Relaxed structures: In0.5Al0.0625Ga0.4375As/Al0.5625Ga0.4375As0.4375Sb0.5625 on InP(001)

Each layer is strained to the substrate's lattice, and an alloy is one quasirandom cell.

A superlattice of the two layers (Al15As34Ga19In14Sb14), relaxed in r2SCAN:
96
Lattice="8.3226 0 0 0 8.3226 0 0 0 35.4409" pbc="T T T"
In 0.048 4.176 0.644
In 0.03 8.309 0.694
Ga 4.116 4.202 0.758
In 4.152 8.286 0.868
As 6.165 4.171 2.095
As 2.16 4.252 2.229
As 6.301 -0.001 2.294
As 2.04 8.221 2.374
Ga 2.095 6.194 3.745
In 2.101 2.116 3.763
In 6.221 2.146 3.75
In 6.233 6.184 3.758
As 0.111 6.125 5.177
As 4.055 6.233 5.238
As 8.32 2.193 5.286
As 4.162 2.078 5.358
Ga 4.131 4.189 6.645
Ga 0.043 4.193 6.665
In 0.031 8.289 6.664
Ga 4.122 8.284 6.656
As 6.242 4.269 7.948
As 2.094 4.163 8.057
As 6.128 8.217 8.059
As 2.19 0.005 8.165
Al 6.209 6.204 9.439
Ga 2.127 2.125 9.472
In 6.207 2.119 9.455
Ga 2.12 6.206 9.453
As 8.32 6.233 10.72
As 0.11 2.086 10.844
As 4.167 6.122 10.842
As 4.06 2.199 10.969
In 0.051 8.277 12.339
In 4.125 8.281 12.329
In 0.024 4.203 12.365
Ga 4.125 4.207 12.385
As 6.242 0.003 13.82
As 6.138 4.166 13.79
As 2.173 4.285 13.881
As 2.096 8.207 13.95
In 2.114 2.099 15.334
In 6.205 2.078 15.37
Ga 2.113 6.233 15.384
In 6.211 6.252 15.37
As 0.101 6.242 16.798
As 0.016 2.078 16.875
As 4.059 6.26 16.895
As 4.14 2.065 16.974
Al 0.031 4.177 18.147
Al 4.133 4.178 18.241
Ga 0.076 8.305 18.196
Ga 4.056 8.306 18.32
Sb 6.285 4.193 19.748
As 2.014 8.314 19.717
Sb 6.278 8.293 19.741
Sb 2.041 4.167 19.8
Al 1.96 1.944 21.203
Al 1.975 6.376 21.231
Ga 6.354 2.078 21.276
Al 6.361 6.244 21.372
As 0.027 2.042 22.721
Sb 4.142 2.048 22.686
As 0.052 6.281 22.764
Sb 4.126 6.284 22.77
Al 0.098 4.148 24.056
Al 0.005 0.015 24.159
Ga 4.172 0.045 24.329
Al 4.027 4.129 24.257
As 2.037 0.028 25.587
As 6.296 0.025 25.6
As 2.001 4.125 25.616
Sb 6.281 4.146 25.621
Al 2.053 6.255 26.9
Ga 1.986 2.053 27.02
Ga 6.261 6.369 27.035
Ga 6.352 1.963 27.105
As 0.038 2.014 28.523
Sb 4.14 2.039 28.53
Sb 0.032 6.284 28.55
Sb 4.123 6.288 28.527
Al 0.002 4.031 29.904
Ga 0.095 0.093 30.072
Al 4.172 4.16 30.056
Ga 4.039 0.009 30.167
Sb 2.029 4.144 31.546
As 2.034 0.028 31.6
Sb 6.26 0.031 31.584
Sb 6.306 4.124 31.567
Al 1.976 6.334 33.019
Al 1.992 1.999 33.07
Al 6.37 6.234 33.12
Ga 6.307 2.082 33.192
As 0.034 2.058 34.536
Sb 4.146 6.197 34.529
As 0.041 6.267 34.504
Sb 4.116 2.131 34.632
